Relaxed structures: I4/mmm In(110) on Cmcm ZrSi2(001)

10 cells of In(110) on 4 of ZrSi2(001), with [3-3-1] along [100]; the film is strained by −0.3% and −0.9% in the plane and +1.7% along its normal. The learned potential PET-MAD placed the film on the substrate, for up to three pairs of terminations. DFT then relaxed up to 6 Å on each side of the interface, with the rest of the substrate held and the rest of the film rigid, and the same atoms of each slab alone.

The interface (In50Si56Zr28), relaxed in r2SCAN+rVV10:
134
Lattice="-7.3641 0 0 0 -14.8114 0 0 0 36" pbc="T T F"
Si -7.36 -7.931 6.55
Si -3.678 -7.931 6.55
Si -5.519 -0.525 6.55
Si -1.837 -0.525 6.55
Zr -7.363 -13.268 6.792
Zr -3.681 -13.268 6.792
Zr -5.522 -5.863 6.792
Zr -1.84 -5.863 6.792
Si -5.52 -11.192 6.86
Si -1.838 -11.192 6.86
Si -7.361 -3.786 6.86
Si -3.679 -3.786 6.86
Si -5.522 -14.083 8.547
Si -1.84 -14.083 8.547
Si -7.362 -11.109 8.505
Si -3.68 -11.109 8.505
Zr -5.522 -8.949 8.471
Zr -1.84 -8.949 8.471
Si -7.363 -6.678 8.547
Si -3.681 -6.678 8.547
Si -5.521 -3.703 8.505
Si -1.839 -3.703 8.505
Zr -7.363 -1.543 8.471
Zr -3.681 -1.543 8.471
Zr -3.682 -13.243 10.387
Zr 0 -13.243 10.387
Si -5.52 -11.099 10.404
Si -1.838 -11.099 10.404
Si -3.682 -8.21 10.363
Si 0.001 -8.21 10.363
Zr -5.523 -5.837 10.387
Zr -1.841 -5.837 10.387
Si -7.361 -3.693 10.404
Si -3.679 -3.693 10.404
Si -5.522 -0.804 10.363
Si -1.84 -0.804 10.363
Si -5.523 -14.041 12.199
Si -1.841 -14.041 12.199
Si -3.682 -11.108 12.199
Si 0 -11.108 12.199
Zr -5.523 -8.971 12.199
Zr -1.841 -8.971 12.199
Si -3.682 -6.635 12.199
Si 0 -6.635 12.199
Si -5.523 -3.702 12.199
Si -1.841 -3.702 12.199
Zr -3.682 -1.565 12.199
Zr 0 -1.565 12.199
Zr -7.361 -13.263 14.023
Zr -3.679 -13.263 14.023
Si -5.525 -11.099 14.021
Si -1.84 -11.1 14.022
Si -3.679 -8.165 14.036
Si -0.002 -8.165 14.036
Zr -5.524 -5.852 14.042
Zr -1.845 -5.848 14.042
Si -3.687 -3.691 14.037
Si -0.003 -3.692 14.04
Si -5.523 -0.758 14.058
Si -1.841 -0.76 14.059
Si -7.355 -11.091 15.831
Si -3.676 -11.091 15.821
Si -5.521 -14.006 15.873
Si -1.833 -14.008 15.872
Zr -5.523 -8.936 15.86
Zr -1.84 -8.94 15.871
Si -3.681 -6.68 15.895
Si -0.011 -6.687 15.894
Si -5.519 -3.713 15.915
Si -1.851 -3.708 15.913
Zr -3.687 -1.527 15.927
Zr 0 -1.526 15.93
Si -5.505 -11.13 17.52
Si -1.842 -11.142 17.53
Si -0.005 -3.836 17.545
Si -3.69 -3.839 17.576
Zr -7.349 -13.2 17.666
Zr -3.668 -13.202 17.65
Zr -5.53 -5.95 17.654
Zr -1.844 -5.927 17.68
Si -1.845 -0.551 17.811
Si -5.502 -0.519 17.842
Si -3.675 -8.08 17.851
Si -0.024 -8.073 17.869
In -7.307 -1.78 19.377
In -3.666 -1.834 19.426
In -7.36 -10.539 19.561
In -3.615 -10.476 19.624
In -5.592 -7.902 20.072
In -7.356 -4.894 20.131
In -1.699 -13.691 20.183
In -5.367 -13.357 20.174
In -1.947 -7.555 20.194
In -4.01 -5.018 20.158
In -5.55 -10.429 22.213
In -1.394 -9.785 22.163
In -1.018 -1.428 22.172
In -4.224 -0.765 22.207
In -2.307 -4.263 22.44
In -2.965 -12.363 22.542
In -5.752 -3.522 22.497
In -7.282 -6.651 22.611
In -6.923 -13.516 22.702
In -3.945 -7.589 22.665
In -1.959 -14.345 24.922
In -4.905 -12.864 24.922
In -0.486 -11.383 24.922
In -3.432 -9.902 24.922
In -6.377 -8.421 24.922
In -1.959 -6.939 24.922
In -4.905 -5.458 24.922
In -0.486 -3.977 24.922
In -3.432 -2.496 24.922
In -6.377 -1.015 24.922
In -7.116 -13.611 27.268
In -2.698 -12.13 27.268
In -5.643 -10.649 27.268
In -1.225 -9.168 27.268
In -4.17 -7.687 27.268
In -7.116 -6.206 27.268
In -2.698 -4.725 27.268
In -5.643 -3.243 27.268
In -1.225 -1.762 27.268
In -4.17 -0.281 27.268
In -1.961 -14.349 29.632
In -4.907 -12.868 29.632
In -0.488 -11.387 29.632
In -3.434 -9.906 29.632
In -6.38 -8.425 29.632
In -1.961 -6.943 29.632
In -4.907 -5.462 29.632
In -0.488 -3.981 29.632
In -3.434 -2.5 29.632
In -6.38 -1.019 29.632

The strained slab of I4/mmm In(110) alone (In50), relaxed in r2SCAN+rVV10:
50
Lattice="-7.3641 0 0 0 -14.8114 0 0 0 23.04" pbc="T T F"
In -1.897 -14.394 6.677
In -4.843 -12.913 6.677
In -0.425 -11.432 6.677
In -3.37 -9.951 6.677
In -6.316 -8.47 6.677
In -1.897 -6.989 6.677
In -4.843 -5.507 6.677
In -0.425 -4.026 6.677
In -3.37 -2.545 6.677
In -6.316 -1.064 6.677
In -7.052 -13.655 9.096
In -2.634 -12.174 9.096
In -5.579 -10.693 9.096
In -1.161 -9.212 9.096
In -4.106 -7.731 9.096
In -7.052 -6.25 9.096
In -2.634 -4.768 9.096
In -5.579 -3.287 9.096
In -1.161 -1.806 9.096
In -4.106 -0.325 9.096
In -1.89 -14.393 11.52
In -4.836 -12.912 11.52
In -0.418 -11.431 11.52
In -3.363 -9.95 11.52
In -6.309 -8.468 11.52
In -1.89 -6.987 11.52
In -4.836 -5.506 11.52
In -0.418 -4.025 11.52
In -3.363 -2.544 11.52
In -6.309 -1.063 11.52
In -7.047 -13.659 13.866
In -2.629 -12.178 13.866
In -5.575 -10.697 13.866
In -1.156 -9.216 13.866
In -4.102 -7.735 13.866
In -7.047 -6.254 13.866
In -2.629 -4.772 13.866
In -5.575 -3.291 13.866
In -1.156 -1.81 13.866
In -4.102 -0.329 13.866
In -1.893 -14.397 16.231
In -4.838 -12.916 16.231
In -0.42 -11.435 16.231
In -3.365 -9.954 16.231
In -6.311 -8.473 16.231
In -1.893 -6.991 16.231
In -4.838 -5.51 16.231
In -0.42 -4.029 16.231
In -3.365 -2.548 16.231
In -6.311 -1.067 16.231
